Relaxed structures from a DFT study of an O vacancy in amorphous InGaZnO4 of low density (5.53 g/cm³)

They can include metastable forms and reference structures, such as a clean host or a free molecule. Learned potentials proposed many of the starting structures, and made any amorphous part.

A periodic cell (Ga24In24O95Zn24), relaxed in r2SCAN:
167
Lattice="13.0894 0 0 0 13.0894 0 0 0 13.0894" pbc="T T T"
Ga 9.466 2.474 -0.001
In 1.13 0.28 0.054
Ga 4.033 0.828 0.14
O 7.693 2.23 0.082
Zn 3.678 4.108 0.235
O 9.687 4.317 0.246
O 9.754 6.928 0.246
O 7.996 9.555 0.165
O 11.605 11.999 0.304
In 9.729 10.803 0.351
In 12.983 10.303 0.519
O 4.715 2.443 0.701
O 1.824 3.595 0.696
O 13.018 6.176 0.919
Zn 11.443 7.612 0.892
O 4.272 10.455 0.886
O 5.334 7.983 1.023
Zn 5.787 11.673 1.076
Ga 6.456 2.109 1.329
O 1.488 8.949 1.295
O 2.942 0.018 1.424
O 10.484 1.859 1.392
Zn 2.551 11.026 1.414
O 0.162 1.144 1.647
Zn 7.222 8.608 1.589
O 11.255 9.526 1.617
O 4.219 5.242 1.946
In 9.283 5.659 1.946
O 9.371 12.045 2.032
In 11.289 0.053 2.109
O 6.196 0.366 2.051
Ga 1.12 2.651 2.126
Ga 5.582 6.46 2.064
O 7.421 6.644 2.092
O 0.711 11.486 2.08
O 6.603 10.447 2.414
Zn 4.685 9.307 2.479
O 12.77 3.676 2.736
Ga 11.055 2.901 2.798
O 6.182 3.177 2.857
O 10.994 6.816 2.875
Zn 4.169 3.471 2.951
In 12.925 5.739 2.96
Ga 8.099 11.312 3.111
O 2.557 2.36 3.238
Zn 1.627 8.676 3.203
O 9.904 4.188 3.319
Zn 2.791 0.452 3.362
O 3.077 9.961 3.364
O 1.517 6.804 3.649
O 4.887 7.436 3.644
In 11.159 9.774 3.676
Ga 5.934 0.238 3.824
Zn 3.306 6.183 3.777
O 9.072 9.905 3.754
Ga 0.433 11.468 3.839
O 11.181 1.391 3.878
O 11.715 11.931 4.089
O 0.23 9.669 4.409
O 4.323 12.761 4.396
O 7.392 12.353 4.507
Ga 6.78 3.256 4.576
O 3.695 4.44 4.634
O 1.72 12.379 4.691
Ga 10.883 6.72 4.776
O 7.504 7.705 4.971
O 8.4 2.571 5.112
O 12.452 5.796 5.06
In 3.536 10.891 5.139
O 5.975 1.618 5.167
Ga 5.727 8.099 5.189
O 10.636 8.483 5.298
Ga 8.798 8.925 5.292
Ga 11.386 0.378 5.382
O 9.46 5.845 5.425
O 5.389 9.888 5.415
O 6.372 4.764 5.462
In 9.915 3.839 5.7
Zn 1.166 6.36 5.826
Zn 2.571 3.44 5.905
In 7.974 0.767 6.011
Ga 4.626 5.339 6.063
O 3.087 6.608 6.072
Zn 6.746 10.993 6.198
Ga 0.705 9.616 6.313
O 9.875 0.098 6.397
O 2.663 1.631 6.364
In 4.525 0.812 6.54
In 7.654 6.122 6.495
O 2.519 9.665 6.541
O 12.657 0.959 6.566
O 8.271 9.993 6.638
O 5.56 6.931 6.666
In 1.394 13.045 6.705
O 0.307 7.907 6.789
O 1.187 4.503 6.914
O 13 11.139 6.992
O 3.433 12.142 6.953
In 12.259 4.011 7.07
O 6.429 12.728 7.056
O 4.107 4.176 7.37
O 8.664 4.447 7.604
Zn 3.786 7.583 7.594
O 8.53 7.288 7.987
Ga 12.22 7.56 8.088
O 11.67 5.818 8.18
Zn 8.867 9.169 8.296
Zn 9.555 0.119 8.371
Zn 2.453 4.684 8.437
In 3.36 10.676 8.393
O 8.042 1.384 8.462
O 11.033 8.921 8.544
O 4.68 9.092 8.48
In 11.521 11.062 8.488
Zn 12.689 1.184 8.685
O 4.953 1.377 8.654
Ga 6.506 0.372 8.807
O 9.386 11.219 8.781
O 1.318 0.208 8.853
In 9.687 5.866 8.89
O 12.126 2.978 8.992
Zn 4.841 3.41 9.012
Zn 8.065 3.333 9.089
O 11.246 0.024 9.22
O 2.802 6.555 9.18
O 1.7 10.038 9.398
O 2.98 3.257 9.669
O 6.429 4.064 9.834
O 0.023 7.551 9.777
In 2.927 1.213 9.857
Zn 1.876 8.239 9.883
Ga 5.767 8.734 9.925
O 7.605 9.103 10.043
O 6.574 12.131 10.031
O 3.564 12.153 10.019
O 9.584 4.234 10.325
O 5.324 7.012 10.394
Zn 13.076 5.794 10.476
O 12.229 10.842 10.461
In 1.1 11.703 10.521
Ga 11.203 3.248 10.556
In 8.36 11.048 10.589
O 10.198 6.905 10.711
In 11.557 8.78 10.715
Ga 6.177 5.457 11.01
Ga 3.458 6.333 10.971
Ga 5.033 11.751 11.067
O 5.208 9.934 11.232
O 0.106 0.387 11.319
In 11.186 12.936 11.409
O 12.188 4.5 11.5
O 9.902 9.676 11.541
O 10.494 1.913 11.604
O 1.632 5.784 11.67
O 7.746 6.096 11.702
O 2.936 8.037 11.698
In 8.535 8.082 11.838
O 2.761 1.087 11.942
O 4.516 5.098 11.882
Ga 9.581 5.488 11.919
O 9.245 12.3 11.929
O 12.601 8.502 12.495
O 1.465 11.317 12.573
O 5.31 12.733 12.58
Zn 4.332 8.999 12.705
Zn 0.473 4.538 12.867
In 1.314 7.454 12.995

A periodic cell (Ga24In24O95Zn24), relaxed in HSE06:
167
Lattice="13.0894 0 0 0 13.0894 0 0 0 13.0894" pbc="T T T"
In 1.13 0.279 0.039
Ga 9.463 2.475 0.005
Ga 4.026 0.825 0.122
O 7.701 2.21 0.112
Zn 3.702 4.109 0.241
O 9.659 4.318 0.233
O 9.751 6.915 0.238
O 8.034 9.528 0.176
In 9.725 10.808 0.34
O 11.591 11.996 0.304
In 12.968 10.31 0.534
O 4.725 2.431 0.671
O 1.835 3.594 0.684
O 13.037 6.191 0.926
Zn 11.432 7.611 0.902
O 4.264 10.456 0.892
O 5.336 7.988 1.047
Zn 5.771 11.681 1.079
Ga 6.444 2.097 1.334
O 1.471 8.963 1.293
O 2.938 0.017 1.408
O 10.495 1.868 1.391
Zn 2.537 11.027 1.392
O 0.166 1.149 1.615
Zn 7.226 8.598 1.587
O 11.255 9.529 1.633
O 4.241 5.233 1.947
In 9.278 5.641 1.932
O 9.377 12.041 2.02
In 11.285 0.062 2.092
O 6.184 0.36 2.059
Ga 1.125 2.651 2.106
Ga 5.584 6.462 2.079
O 7.423 6.624 2.09
O 0.703 11.488 2.085
O 6.613 10.449 2.404
Zn 4.682 9.318 2.482
O 12.778 3.682 2.717
Ga 11.066 2.906 2.798
O 6.168 3.143 2.875
O 10.99 6.774 2.851
Zn 4.16 3.487 2.973
In 12.937 5.738 2.956
Ga 8.098 11.321 3.098
O 2.555 2.356 3.217
Zn 1.612 8.688 3.202
O 9.896 4.177 3.306
Zn 2.794 0.451 3.352
O 3.079 9.953 3.38
O 1.518 6.81 3.639
O 4.897 7.424 3.659
In 11.151 9.804 3.678
Ga 5.929 0.234 3.829
Zn 3.305 6.206 3.829
O 9.075 9.936 3.77
Ga 0.433 11.475 3.841
O 11.204 1.386 3.862
O 11.717 11.936 4.083
O 0.217 9.683 4.411
O 4.321 12.753 4.394
O 7.397 12.361 4.494
Ga 6.777 3.245 4.586
O 3.689 4.445 4.655
Ga 10.877 6.705 4.746
O 1.714 12.382 4.697
O 12.456 5.81 5.038
O 7.506 7.704 4.979
O 8.397 2.575 5.134
In 3.534 10.888 5.143
O 5.979 1.604 5.177
Ga 5.732 8.095 5.199
O 10.629 8.47 5.249
Ga 8.8 8.923 5.279
Ga 11.395 0.38 5.37
O 9.463 5.836 5.42
O 5.384 9.881 5.424
O 6.375 4.75 5.478
In 9.912 3.84 5.712
Zn 1.157 6.368 5.841
Zn 2.572 3.447 5.944
In 7.979 0.758 5.992
Ga 4.633 5.334 6.073
O 3.091 6.611 6.081
Zn 6.75 10.979 6.207
Ga 0.686 9.627 6.313
O 9.88 0.12 6.379
O 2.687 1.626 6.363
In 4.537 0.798 6.544
In 7.663 6.114 6.489
O 2.493 9.703 6.542
O 12.668 0.939 6.558
O 8.27 9.968 6.636
O 5.568 6.921 6.666
In 1.412 13.06 6.701
O 0.298 7.919 6.801
O 1.172 4.503 6.938
O 3.442 12.142 6.949
O 12.968 11.126 7.006
O 6.455 12.726 7.05
In 12.248 4.015 7.094
O 4.103 4.192 7.387
O 8.669 4.453 7.608
Zn 3.811 7.553 7.627
O 8.521 7.263 7.99
Ga 12.216 7.565 8.098
O 11.666 5.825 8.19
Zn 8.862 9.144 8.291
Zn 9.569 0.129 8.353
In 3.356 10.683 8.388
O 8.052 1.385 8.467
Zn 2.456 4.678 8.458
O 4.675 9.105 8.488
In 11.506 11.052 8.491
O 4.974 1.368 8.634
O 11.022 8.912 8.551
Zn 12.681 1.168 8.676
O 1.324 0.198 8.849
Ga 6.526 0.371 8.798
O 9.389 11.224 8.761
In 9.689 5.864 8.89
O 12.112 2.963 8.993
Zn 4.842 3.388 9.014
Zn 8.06 3.338 9.087
O 11.243 0.012 9.229
O 2.802 6.56 9.199
O 1.731 10.054 9.43
O 2.982 3.219 9.659
O 6.424 4.074 9.832
O 0.014 7.564 9.785
In 2.929 1.188 9.851
Zn 1.868 8.249 9.907
Ga 5.768 8.749 9.927
O 7.606 9.111 10.042
O 6.602 12.141 10.031
O 3.607 12.164 9.99
O 9.591 4.243 10.325
O 5.32 7.03 10.394
O 12.226 10.821 10.441
Zn 13.063 5.81 10.491
In 1.068 11.694 10.522
Ga 11.203 3.253 10.562
In 8.38 11.048 10.562
O 10.191 6.904 10.708
In 11.551 8.782 10.72
Ga 6.169 5.472 10.997
Ga 3.453 6.353 10.987
Ga 5.056 11.758 11.052
O 5.222 9.944 11.235
O 0.091 0.364 11.318
In 11.175 12.952 11.412
O 12.206 4.487 11.495
O 9.899 9.677 11.529
O 10.491 1.919 11.609
O 1.622 5.819 11.674
O 7.737 6.115 11.688
O 2.933 8.044 11.721
In 8.548 8.084 11.831
O 2.751 1.064 11.927
O 4.513 5.113 11.873
Ga 9.557 5.491 11.913
O 9.254 12.283 11.911
O 12.588 8.517 12.501
O 1.434 11.32 12.571
O 5.302 12.731 12.572
Zn 4.348 9.008 12.708
Zn 0.488 4.556 12.869
In 1.298 7.478 12.998
